Relaxed crystal structures

CaMnO2 (R-3m), relaxed in HSE06:
{"group": "R-3m", "cell": {"a": 3.272, "c": 15.834}, "sites": [["Mn", "3a", 0, 0, 0], ["Ca", "3b", 0, 0, 0.5], ["O", "6c", 0, 0, 0.2544]]}

Ca4MnO5 (Cm), relaxed in r2SCAN+U:
{"group": "Cm", "cell": {"a": 5.862, "b": 3.391, "c": 27.827, "beta": 93.59}, "sites": [["Ca", "2a", 0, 0, 0], ["Ca", "2a", 0.0891, 0, 0.2998], ["Ca", "2a", 0.1783, 0, 0.5996], ["Ca", "2a", 0.363, 0, 0.1], ["Ca", "2a", 0.4522, 0, 0.3998], ["Ca", "2a", 0.5411, 0, 0.6997], ["Ca", "2a", 0.7261, 0, 0.1999], ["Ca", "2a", 0.8153, 0, 0.4997], ["Mn", "2a", 0.2194, 0, 0.8085], ["Mn", "2a", 0.6412, 0, 0.9079], ["O", "2a", 0.043, 0, 0.1455], ["O", "2a", 0.1323, 0, 0.4453], ["O", "2a", 0.2205, 0, 0.741], ["O", "2a", 0.3173, 0, 0.9466], ["O", "2a", 0.4061, 0, 0.2454], ["O", "2a", 0.4953, 0, 0.5452], ["O", "2a", 0.5677, 0, 0.8405], ["O", "2a", 0.68, 0, 0.0456], ["O", "2a", 0.7692, 0, 0.3453], ["O", "2a", 0.8583, 0, 0.6451]]}

Ca4MnO5 (I4/mmm), relaxed in r2SCAN+U:
{"group": "I4/mmm", "cell": {"a": 3.356, "c": 23.509}, "sites": [["Mn", "2a", 0, 0, 0], ["Ca", "4e", 0, 0, 0.1987], ["Ca", "4e", 0, 0, 0.404], ["O", "2b", 0, 0, 0.5], ["O", "4e", 0, 0, 0.0952], ["O", "4e", 0, 0, 0.3009]]}

Ca4MnO5 (Pmmn), relaxed in r2SCAN+U:
{"group": "Pmmn", "origin": 2, "cell": {"a": 3.334, "b": 4.754, "c": 16.647}, "sites": [["Mn", "2a", 0.25, 0.25, 0.0471], ["Ca", "2a", 0.25, 0.25, 0.2436], ["Ca", "2a", 0.25, 0.25, 0.4487], ["Ca", "2a", 0.25, 0.25, 0.6539], ["Ca", "2a", 0.25, 0.25, 0.8594], ["O", "2b", 0.25, 0.75, 0.0414], ["O", "2b", 0.25, 0.75, 0.2439], ["O", "2b", 0.25, 0.75, 0.4488], ["O", "2b", 0.25, 0.75, 0.6541], ["O", "2b", 0.25, 0.75, 0.8591]]}
